Relaxed structures: Fm-3m PbF2(110) on P3221 SiO2(01-11)

4 cells of PbF2(110) on 3 of SiO2(01-11), with [1-12] along [1-213]; the film is strained by +1.3% and +0.5% in the plane and −0.9% along its normal. The learned potential PET-MAD placed the film on the substrate, for up to three pairs of terminations. DFT then relaxed up to 6 Å on each side of the interface, with the rest of the substrate held and the rest of the film rigid, and the same atoms of each slab alone.

The interface (72 F, 108 O, 36 Pb and 54 Si atoms), relaxed in r2SCAN+rVV10:
270
Lattice="-2.437 6.8404 0 -12.185 -6.8404 0 0 0 50.4" pbc="T T F"
O -13.514 -1.362 6.556
O -8.64 -1.362 6.556
O -3.766 -1.362 6.556
O -10.377 -3.368 7.355
O -7.94 3.472 7.355
O -3.065 3.472 7.355
Si -9.454 -2.025 7.671
Si -4.58 -2.025 7.671
Si -2.143 4.815 7.671
O -12.298 -5.225 7.821
O -9.861 1.616 7.821
O -4.987 1.616 7.821
Si -10.875 -4.575 8.241
Si -8.438 2.265 8.241
Si -3.564 2.265 8.241
O -12.319 0.99 8.369
O -7.445 0.99 8.369
O -2.571 0.99 8.369
O -10.539 -0.976 8.46
O -5.665 -0.976 8.46
Si -10.815 0.562 8.526
Si -5.941 0.562 8.526
Si -1.067 0.562 8.526
O -3.228 5.864 8.46
O -13.479 -2.534 9.028
O -8.605 -2.534 9.028
O -6.168 4.306 9.028
O -11.085 -4.132 9.801
O -8.648 2.708 9.801
O -3.774 2.708 9.801
O -10.47 0.84 10.472
O -5.596 0.84 10.472
O -0.722 0.84 10.472
Si -13.465 -2.137 10.56
Si -8.591 -2.137 10.56
Si -6.154 4.703 10.56
O -12.473 -0.868 10.843
O -7.599 -0.867 10.843
O -2.725 -0.868 10.843
Si -12.012 -4.604 10.994
Si -9.575 2.236 10.994
Si -4.701 2.236 10.994
O -10.006 -1.704 11.195
O -5.132 -1.704 11.195
O -2.695 5.136 11.195
O -13.042 -3.454 11.422
O -8.168 -3.454 11.422
Si -11.025 -0.511 11.414
Si -6.151 -0.511 11.414
Si -1.277 -0.511 11.414
O -5.731 3.386 11.422
O -11.078 -4.918 12.249
O -8.641 1.922 12.249
O -3.767 1.922 12.249
O -11.078 -0.194 12.99
O -6.204 -0.194 12.99
O -1.33 -0.194 12.99
Si -11.053 -4.657 13.845
Si -8.616 2.183 13.845
Si -3.742 2.183 13.845
O -12.947 -1.725 13.993
O -8.073 -1.725 13.993
O -3.199 -1.725 13.993
O -10.093 -3.396 14.165
O -7.656 3.445 14.165
O -2.782 3.444 14.165
Si -12.012 -0.438 14.28
Si -7.138 -0.438 14.28
Si -2.264 -0.438 14.28
O -12.53 -4.321 14.395
O -10.093 2.519 14.395
O -5.219 2.519 14.395
O -12.947 0.849 14.567
O -8.073 0.849 14.567
O -3.199 0.849 14.567
Si -13.49 -3.06 14.716
Si -8.616 -3.06 14.716
Si -6.179 3.78 14.716
O -11.078 -0.683 15.571
O -6.204 -0.683 15.571
O -1.33 -0.683 15.571
O -13.515 -2.799 16.311
O -8.641 -2.799 16.311
O -6.204 4.042 16.311
Si -11.053 -0.421 17.166
Si -6.179 -0.421 17.166
Si -1.305 -0.421 17.166
O -10.51 -4.33 17.314
O -8.073 2.51 17.314
O -3.199 2.51 17.314
O -10.093 0.84 17.487
O -5.219 0.84 17.487
O -0.345 0.84 17.487
Si -9.575 -3.043 17.602
Si -7.138 3.797 17.602
Si -2.264 3.797 17.602
O -12.53 -0.085 17.717
O -7.656 -0.085 17.717
O -2.782 -0.085 17.717
O -10.51 -1.756 17.889
O -5.636 -1.756 17.889
O -3.199 5.085 17.889
Si -11.053 -5.665 18.037
Si -8.616 1.176 18.037
Si -3.742 1.176 18.037
O -8.641 -3.287 18.892
O -6.204 3.553 18.892
O -1.33 3.553 18.892
O -11.078 -5.403 19.633
O -8.641 1.437 19.633
O -3.767 1.437 19.633
Si -13.471 -3.038 20.499
Si -8.614 -3.034 20.488
O -5.676 -0.077 20.505
Si -6.175 3.834 20.49
O -0.734 -0.117 20.738
O -7.668 -1.761 20.775
O -10.495 -0.124 20.756
Si -11.977 -5.663 20.935
O -12.507 -1.79 20.873
Si -9.563 1.183 20.937
Si -4.745 1.186 20.886
O -5.186 5.06 20.854
O -5.216 -2.647 21.027
O -10.084 -2.724 21.061
O -2.757 4.128 21.072
O -12.916 -4.374 21.225
O -8.06 -4.366 21.212
O -5.654 2.484 21.211
Si -6.194 -1.385 21.3
Si -11.034 -1.477 21.463
Si -3.718 5.379 21.455
O -10.916 -5.884 22.132
O -3.858 0.87 22.196
O -8.608 0.979 22.218
O -6.215 -1.002 22.861
O -3.736 5.606 23.05
O -11.032 -1.326 23.076
Si -10.926 -5.638 23.718
O -8.08 -2.554 23.818
Si -3.688 1.225 23.751
Si -8.519 1.27 23.798
O -2.698 2.51 23.892
O -7.523 2.522 24.033
O -12.444 -5.325 24.144
O -10.024 -4.341 24.09
Si -7.043 -1.33 24.218
O -12.888 -2.686 24.345
O -5.55 4.24 24.29
O -9.973 1.701 24.396
Si -8.555 -3.89 24.539
Si -11.868 -1.398 24.473
O -12.847 -0.088 24.497
O -5.083 1.624 24.469
Si -4.536 5.511 24.475
O -7.987 -0.034 24.566
O -3.074 -0.008 24.568
Si -1.256 2.679 24.569
Si -6.121 2.835 24.739
O -6.076 -1.725 25.391
O -3.638 5.428 25.764
O -11.099 -1.401 25.858
F -8.626 -3.594 26.117
F -1.47 2.44 26.146
F -6.37 2.783 26.325
Pb -1.982 4.893 27.129
F -13.674 0.496 27.232
Pb -11.349 0.441 27.265
Pb -4.006 0.85 27.441
Pb -6.161 -2.367 27.465
F -4.031 -1.582 27.639
F -6.201 -0.073 27.688
F -3.529 3.247 27.857
F -12.052 -1.06 28.73
F -2.709 0.249 29.28
Pb -12.243 -5.828 29.448
F -9.939 -5.014 29.405
F -9.844 0.171 29.365
F -5.095 1.729 29.39
Pb -5.062 4.321 29.427
F -2.71 5.354 29.417
Pb -10.126 -2.398 29.452
Pb -7.491 0.905 29.523
F -7.553 -1.549 29.552
F -12.23 -3.471 29.734
F -7.374 3.466 29.671
F -8.812 -3.321 31.422
F -11.057 -1.615 31.419
F -13.626 0.188 31.43
F -6.338 0.172 31.437
Pb -11.173 1.011 31.418
Pb -13.614 -2.457 31.454
Pb -6.292 -2.469 31.505
F -3.868 -1.532 31.532
Pb -3.802 0.968 31.497
F -8.794 1.833 31.534
F -1.474 1.835 31.534
F -3.804 3.532 31.493
Pb -12.381 -5.864 33.556
F -9.953 -5.002 33.553
F -12.369 -3.3 33.553
Pb -9.944 -2.444 33.556
F -7.516 -1.581 33.553
F -9.932 0.12 33.553
F -2.621 0.12 33.553
Pb -7.507 0.976 33.556
F -5.079 1.839 33.553
F -7.495 3.54 33.553
Pb -5.07 4.396 33.556
F -2.642 5.259 33.553
F -8.714 -3.3 35.617
Pb -13.599 -2.444 35.621
Pb -6.288 -2.444 35.621
F -11.172 -1.581 35.617
F -3.861 -1.581 35.617
F -13.588 0.12 35.617
F -6.277 0.12 35.617
Pb -11.162 0.976 35.621
Pb -3.851 0.976 35.621
F -8.735 1.839 35.617
F -1.424 1.839 35.617
F -3.84 3.54 35.617
Pb -12.381 -5.864 37.685
F -9.953 -5.002 37.681
F -12.369 -3.3 37.681
Pb -9.944 -2.444 37.685
F -7.516 -1.581 37.681
F -9.932 0.12 37.681
F -2.621 0.12 37.681
Pb -7.507 0.976 37.685
F -5.079 1.839 37.681
F -7.495 3.54 37.681
Pb -5.07 4.396 37.685
F -2.642 5.259 37.681
F -8.697 -3.304 39.729
Pb -13.605 -2.442 39.716
Pb -6.294 -2.442 39.716
F -11.181 -1.571 39.733
F -3.869 -1.571 39.733
F -13.571 0.116 39.729
F -6.26 0.116 39.729
Pb -11.168 0.978 39.716
Pb -3.857 0.978 39.716
F -8.743 1.849 39.733
F -1.433 1.849 39.733
F -3.823 3.536 39.729
Pb -12.388 -5.872 41.945
F -9.896 -5.053 41.916
F -12.437 -3.265 41.916
Pb -9.951 -2.452 41.945
F -7.459 -1.633 41.916
F -10 0.155 41.916
F -2.689 0.155 41.916
Pb -7.514 0.968 41.945
F -5.022 1.787 41.916
F -7.563 3.576 41.916
Pb -5.077 4.389 41.945
F -2.585 5.207 41.916
F -8.633 -3.341 43.745
F -11.239 -1.535 43.743
F -3.928 -1.535 43.743
F -13.507 0.08 43.745
F -6.196 0.08 43.745
F -8.802 1.885 43.743
F -1.491 1.886 43.743
F -3.759 3.5 43.745
Pb -13.63 -2.488 43.797
Pb -6.319 -2.489 43.797
Pb -11.193 0.932 43.797
Pb -3.882 0.932 43.797

The strained slab of Fm-3m PbF2(110) alone (72 F and 36 Pb atoms), relaxed in r2SCAN+rVV10:
108
Lattice="-2.437 6.8404 0 -12.185 -6.8404 0 0 0 30.24" pbc="T T F"
F -8.637 -3.348 7.031
Pb -13.621 -2.474 6.984
Pb -6.304 -2.468 6.977
F -11.245 -1.533 7.04
F -3.936 -1.539 7.035
F -13.507 0.071 7.037
F -6.192 0.073 7.037
Pb -11.181 0.947 6.978
Pb -3.869 0.943 6.971
F -8.798 1.877 7.028
F -1.504 1.878 7.032
F -3.777 3.493 7.024
Pb -12.387 -5.875 8.817
F -9.907 -5.059 8.838
F -12.435 -3.269 8.84
Pb -9.941 -2.453 8.822
F -7.447 -1.638 8.839
F -9.988 0.151 8.836
F -2.678 0.151 8.832
Pb -7.502 0.967 8.819
F -5.028 1.785 8.833
F -7.565 3.575 8.836
Pb -5.079 4.39 8.82
F -2.589 5.201 8.842
F -8.696 -3.311 11.042
Pb -13.599 -2.452 11.037
Pb -6.288 -2.457 11.037
F -11.178 -1.581 11.016
F -3.882 -1.578 11.019
F -13.569 0.106 11.029
F -6.258 0.094 11.018
Pb -11.158 0.972 11.045
Pb -3.85 0.971 11.038
F -8.742 1.838 11.019
F -1.436 1.838 11.021
F -3.829 3.525 11.03
Pb -12.382 -5.869 13.059
F -9.954 -5.007 13.055
F -12.37 -3.306 13.055
Pb -9.945 -2.449 13.059
F -7.517 -1.586 13.055
F -9.933 0.114 13.055
F -2.622 0.115 13.055
Pb -7.508 0.971 13.059
F -5.08 1.834 13.055
F -7.496 3.535 13.055
Pb -5.071 4.391 13.059
F -2.643 5.254 13.055
F -8.715 -3.306 15.119
Pb -13.6 -2.449 15.123
Pb -6.289 -2.449 15.123
F -11.173 -1.586 15.12
F -3.862 -1.586 15.12
F -13.589 0.114 15.119
F -6.278 0.115 15.119
Pb -11.163 0.971 15.123
Pb -3.852 0.971 15.123
F -8.736 1.834 15.12
F -1.425 1.834 15.12
F -3.841 3.535 15.119
Pb -12.382 -5.869 17.187
F -9.954 -5.007 17.183
F -12.37 -3.306 17.183
Pb -9.945 -2.449 17.187
F -7.517 -1.586 17.183
F -9.933 0.114 17.183
F -2.622 0.115 17.183
Pb -7.508 0.971 17.187
F -5.08 1.834 17.183
F -7.496 3.535 17.183
Pb -5.071 4.391 17.187
F -2.643 5.254 17.183
F -8.698 -3.309 19.231
Pb -13.606 -2.447 19.218
Pb -6.295 -2.447 19.218
F -11.181 -1.576 19.235
F -3.87 -1.576 19.235
F -13.572 0.111 19.231
F -6.261 0.111 19.231
Pb -11.168 0.973 19.218
Pb -3.857 0.973 19.218
F -8.744 1.844 19.235
F -1.433 1.844 19.235
F -3.824 3.531 19.231
Pb -12.389 -5.877 21.447
F -9.897 -5.058 21.418
F -12.438 -3.27 21.418
Pb -9.951 -2.457 21.447
F -7.46 -1.638 21.418
F -10.001 0.15 21.418
F -2.69 0.15 21.418
Pb -7.515 0.963 21.447
F -5.023 1.782 21.418
F -7.564 3.57 21.418
Pb -5.077 4.383 21.447
F -2.586 5.202 21.418
F -8.634 -3.346 23.247
F -11.239 -1.54 23.245
F -3.929 -1.54 23.245
F -13.508 0.075 23.247
F -6.197 0.075 23.247
F -8.803 1.88 23.245
F -1.492 1.88 23.245
F -3.76 3.495 23.247
Pb -13.631 -2.494 23.299
Pb -6.32 -2.494 23.299
Pb -11.194 0.927 23.299
Pb -3.883 0.927 23.299
